Relaxed structures from a DFT study of an O vacancy holding one H in amorphous In-Ga oxide (In:Ga = 1:2)

They can include metastable forms and reference structures, such as a clean host or a free molecule. Learned potentials proposed many of the starting structures, and made any amorphous part.

A periodic cell (Ga48HIn24O107, charge +1), relaxed in r2SCAN:
180
Lattice="12.9683 0 0 0 12.9683 0 0 0 12.9683" pbc="T T T"
O 6.505 12.569 0.038
O 7 4.664 0.063
O 11.038 10.181 0.109
In 8.646 5.995 0.297
In 10.337 3.074 0.556
O 10.288 7.254 0.603
O 3.484 11.267 0.562
Ga 4.443 2.547 0.722
In 3.617 5.883 0.739
Ga 4.773 12.56 0.657
O 12.191 4.934 0.836
Ga 1.335 11.701 0.804
Ga 8.019 0.406 0.914
O 9.238 11.968 0.929
O 5.29 8.958 0.978
Ga 0.892 4.202 1.149
O 1.077 9.893 1.106
O 12.453 12.249 1.179
Ga 7.221 9.109 1.345
O 6.083 2.222 1.592
Ga 7.06 3.79 1.628
Ga 11.709 6.588 1.578
O 1.681 0.307 1.688
O 8.953 4.145 1.735
Ga 11.055 11.131 1.725
O 10.975 1.604 1.844
O 7.597 7.196 1.776
Ga 12.755 0.94 1.941
O 3.004 7.57 1.916
O 0.547 2.702 2.138
O 3.349 2.557 2.209
O 2.074 5.136 2.188
O 4.917 5.277 2.27
O 4.609 0.017 2.478
Ga 4.339 8.637 2.546
O 8.754 9.366 2.492
O 6.547 10.758 2.494
O 0.053 7.317 2.602
O 7.982 0.561 2.807
Ga 0.449 9.321 2.832
Ga 2.944 0.877 2.853
O 11.632 9.709 2.913
O 10.428 6.275 3.03
Ga 8.953 7.661 3.145
Ga 1.773 6.819 3.192
In 8.394 11.336 3.244
O 6.968 4.235 3.42
O 10.437 11.918 3.365
Ga 6.154 6.014 3.548
Ga 5.194 11.465 3.494
In 10.095 1.049 3.646
In 3.588 4.177 3.596
In 6.147 1.429 3.682
O 5.483 7.811 3.745
O 3.964 10.129 3.663
O 1.139 10.995 3.658
In 9.031 4.6 3.815
O 12.624 0.991 3.916
Ga 0.354 2.724 4.007
O 1.646 8.502 4.054
O 7.957 6.48 4.316
O 9.977 2.941 4.458
O 2.55 0.491 4.604
O 12.437 4.172 4.604
O 2.467 5.73 4.644
O 4.471 2.503 4.709
Ga 11.241 6.614 4.691
Ga 2.327 10.054 4.804
O 5.814 12.575 4.793
O 10.004 8.036 4.917
In 10.928 10.091 4.871
O 5.068 5.328 4.999
In 0.668 12.501 5.048
O 1.87 3.141 5.076
O 8.891 10.604 5.161
O 7.161 2.293 5.291
O 12.906 6.575 5.325
O 9.53 0.433 5.603
Ga 0.897 4.925 5.647
In 5.279 8.564 5.657
O 10.132 5.505 5.761
Ga 3.056 1.773 5.913
In 5.747 3.627 6.023
Ga 8.744 6.867 6.103
O 3.327 9.131 6.095
O 12.449 9.215 6.096
In 10.971 3.546 6.229
O 11.9 11.757 6.234
Ga 3.631 5.941 6.256
O 1.568 11.084 6.341
O 7.387 8.193 6.436
O 6.044 10.359 6.447
Ga 8.279 1.481 6.459
Ga 7.845 9.983 6.467
O 11.957 1.695 6.706
Ga 0.486 7.735 6.659
Ga 10.87 0.206 6.838
In 5.42 12.283 6.881
O 1.865 6.29 6.995
O 3.884 4.268 7.101
O 7.647 5.684 7.124
O 4.796 7.115 7.105
O 4.373 1.108 7.184
O 0.053 4.091 7.233
O 1.696 1.131 7.254
O 9.258 2.785 7.318
Ga 12.965 10.543 7.404
O 7.306 0.289 7.519
Ga 2.902 9.766 7.754
Ga 0.335 2.277 7.939
O 9.598 7.757 7.946
O 6.203 3.195 8.029
O 8.673 10.466 8.036
O 3.642 11.449 7.961
O 12.522 6.908 8.13
O 1.224 8.972 8.082
In 6.582 7.149 8.206
In 8.074 4.112 8.405
Ga 2.344 12.716 8.403
O 9.995 12.831 8.42
In 1.127 5.323 8.725
Ga 10.799 6.628 8.72
Ga 8.187 12.137 8.727
Ga 4.655 4.452 8.772
Ga 9.954 9.392 8.79
O 11.752 9.74 8.758
O 10.028 5.027 8.885
O 0.773 11.725 8.901
In 5.203 1.499 9.118
O 6.136 11.678 9.121
O 3.913 8.991 9.166
O 12.305 1.513 9.444
O 1.324 3.31 9.413
O 6.051 5.529 9.432
Ga 12.962 8.347 9.528
O 3.177 5.426 9.612
O 6.669 8.709 9.639
Ga 5.35 10.071 9.579
O 3.258 0.483 9.87
Ga 10.636 0.691 9.99
O 4.506 3.165 10.083
O 8.502 3.437 10.341
O 1.143 6.969 10.274
O 11.457 7.2 10.425
In 3.241 7.394 10.409
O 6.68 1.037 10.536
Ga 10.182 4.276 10.543
O 12.099 4.241 10.567
O 9.526 9.244 10.619
Ga 0.032 11.462 10.616
O 8.262 11.89 10.612
Ga 0.036 2.59 10.784
Ga 8.482 1.663 10.937
O 11.314 12.158 10.934
O 0.149 9.601 11.032
In 2.803 3.75 11.079
Ga 7.794 8.563 11.129
Ga 6.48 12.199 11.109
O 5.243 10.686 11.352
In 6.045 5.467 11.483
O 7.789 6.784 11.467
Ga 2.521 0.585 11.552
In 12.787 5.818 11.739
O 1.565 2.142 11.791
O 2.83 8.851 11.943
O 1.334 12.136 11.88
O 4.465 6.7 11.961
In 9.563 11.13 12.002
In 11.015 8.441 12.06
O 11.766 2.071 12.193
O 10.047 4.735 12.263
H 11.757 1.119 12.384
O 1.601 4.882 12.472
Ga 1.099 8.914 12.53
O 7.817 9.616 12.619
O 3.984 1 12.7
O 4.21 4.036 12.695
Ga 4.228 9.813 12.67
O 8.622 1.781 12.826
O 12.869 7.558 12.865

A periodic cell (Ga48HIn24O107, charge +1), relaxed in HSE06:
180
Lattice="12.9683 0 0 0 12.9683 0 0 0 12.9683" pbc="T T T"
O 6.483 12.571 0.023
O 6.955 4.718 0.087
O 11.037 10.184 0.098
In 8.658 5.984 0.32
In 10.239 3.017 0.542
O 3.49 11.264 0.544
O 10.307 7.24 0.579
Ga 4.757 12.563 0.649
Ga 4.405 2.536 0.752
O 12.212 4.985 0.814
In 3.655 5.855 0.772
Ga 1.305 11.717 0.795
Ga 8 0.371 0.904
O 9.246 11.971 0.892
O 5.316 8.968 0.991
Ga 0.883 4.223 1.144
O 1.075 9.909 1.087
O 12.435 12.269 1.173
Ga 7.259 9.111 1.331
O 6.046 2.256 1.631
Ga 11.717 6.601 1.577
O 1.664 0.306 1.694
Ga 6.97 3.856 1.662
O 8.899 4.141 1.734
Ga 11.046 11.14 1.715
O 10.954 1.619 1.848
O 7.638 7.219 1.76
Ga 12.736 0.961 1.93
O 3.056 7.54 1.94
O 0.526 2.719 2.125
O 3.324 2.536 2.244
O 2.086 5.133 2.185
O 4.942 5.226 2.305
O 4.596 0.001 2.473
O 8.768 9.369 2.506
O 6.568 10.755 2.517
O 0.08 7.335 2.573
Ga 4.382 8.618 2.558
O 7.962 0.541 2.793
Ga 0.467 9.319 2.814
Ga 2.932 0.85 2.863
O 11.658 9.745 2.924
O 10.434 6.281 3.026
Ga 1.789 6.817 3.188
Ga 8.948 7.657 3.152
In 8.399 11.322 3.266
O 10.413 11.93 3.34
O 6.978 4.236 3.468
Ga 5.201 11.462 3.491
In 10.062 1.048 3.625
In 3.567 4.151 3.615
Ga 6.137 5.975 3.637
O 1.182 10.98 3.624
In 6.139 1.42 3.686
O 3.995 10.107 3.667
In 9.032 4.599 3.796
O 5.481 7.772 3.782
O 12.63 0.99 3.9
Ga 0.359 2.719 3.995
O 1.654 8.496 4.05
O 7.96 6.478 4.323
O 9.96 2.936 4.435
O 2.521 0.479 4.61
O 12.433 4.155 4.608
O 2.462 5.714 4.645
O 4.445 2.477 4.722
Ga 11.23 6.592 4.697
Ga 2.344 10.042 4.796
O 5.776 12.584 4.793
O 10.007 8.02 4.917
In 10.933 10.062 4.868
O 5.049 5.268 5.039
In 0.65 12.46 4.984
O 1.865 3.133 5.066
O 8.918 10.593 5.169
O 7.123 2.263 5.311
O 12.898 6.568 5.32
O 9.541 0.446 5.589
Ga 0.89 4.918 5.644
O 10.125 5.483 5.749
In 5.29 8.584 5.663
Ga 3.032 1.747 5.919
In 5.689 3.55 6.068
Ga 8.752 6.865 6.111
O 3.35 9.154 6.1
O 12.446 9.209 6.09
In 10.968 3.522 6.192
O 11.906 11.755 6.205
Ga 3.632 5.929 6.268
O 1.555 11.083 6.301
O 7.397 8.195 6.447
O 6.074 10.374 6.409
Ga 8.279 1.468 6.453
Ga 7.865 9.977 6.473
O 11.96 1.704 6.714
Ga 0.477 7.729 6.655
Ga 10.884 0.205 6.815
In 5.429 12.28 6.889
O 1.868 6.299 6.985
O 3.876 4.276 7.143
O 4.81 7.118 7.079
O 4.396 1.114 7.19
O 0.068 4.1 7.227
O 7.682 5.708 7.169
O 1.72 1.173 7.296
O 9.255 2.789 7.287
Ga 0.011 10.545 7.382
O 7.323 0.261 7.506
Ga 2.914 9.765 7.76
Ga 0.333 2.303 7.948
O 9.645 7.766 7.931
O 3.626 11.462 7.932
O 8.693 10.461 8.036
O 6.205 3.215 8.06
O 12.536 6.907 8.133
O 1.232 8.982 8.064
In 6.574 7.142 8.197
In 8.097 4.103 8.389
Ga 2.346 12.726 8.408
O 10.008 12.835 8.397
In 1.148 5.343 8.713
Ga 10.816 6.631 8.732
O 11.773 9.749 8.742
Ga 8.205 12.129 8.721
Ga 4.65 4.468 8.808
Ga 9.981 9.391 8.782
O 10.016 5.051 8.922
O 0.779 11.739 8.884
In 5.172 1.515 9.134
O 6.142 11.638 9.113
O 3.921 8.985 9.172
O 12.296 1.549 9.447
O 1.294 3.36 9.434
O 6.026 5.562 9.452
Ga 0.007 8.362 9.519
O 3.175 5.444 9.631
O 6.682 8.678 9.646
Ga 5.372 10.039 9.594
O 3.262 0.471 9.88
Ga 10.64 0.696 9.967
O 4.468 3.164 10.088
O 8.511 3.419 10.317
O 1.155 6.986 10.262
O 11.475 7.23 10.42
In 3.242 7.396 10.432
O 6.666 1.012 10.503
Ga 10.17 4.283 10.565
O 12.073 4.267 10.611
O 9.549 9.253 10.611
Ga 0.044 11.474 10.596
O 8.265 11.886 10.603
Ga 0.012 2.62 10.797
Ga 8.465 1.648 10.911
O 11.325 12.163 10.909
O 0.184 9.625 11.006
In 2.788 3.766 11.094
Ga 7.828 8.573 11.123
Ga 6.481 12.182 11.093
O 5.263 10.664 11.355
In 6.087 5.558 11.487
O 7.831 6.801 11.487
Ga 2.51 0.599 11.551
In 12.814 5.844 11.737
O 1.551 2.148 11.768
O 1.325 12.152 11.877
O 4.455 6.687 11.984
O 2.848 8.85 11.954
In 9.592 11.148 11.977
In 11.022 8.444 12.063
O 11.741 2.074 12.197
O 9.992 4.683 12.291
H 11.739 1.122 12.363
O 1.589 4.882 12.464
Ga 1.11 8.94 12.509
O 7.835 9.622 12.609
O 3.959 1.003 12.715
O 4.158 4.017 12.733
Ga 4.245 9.81 12.681
O 8.586 1.743 12.803
O 12.881 7.591 12.835
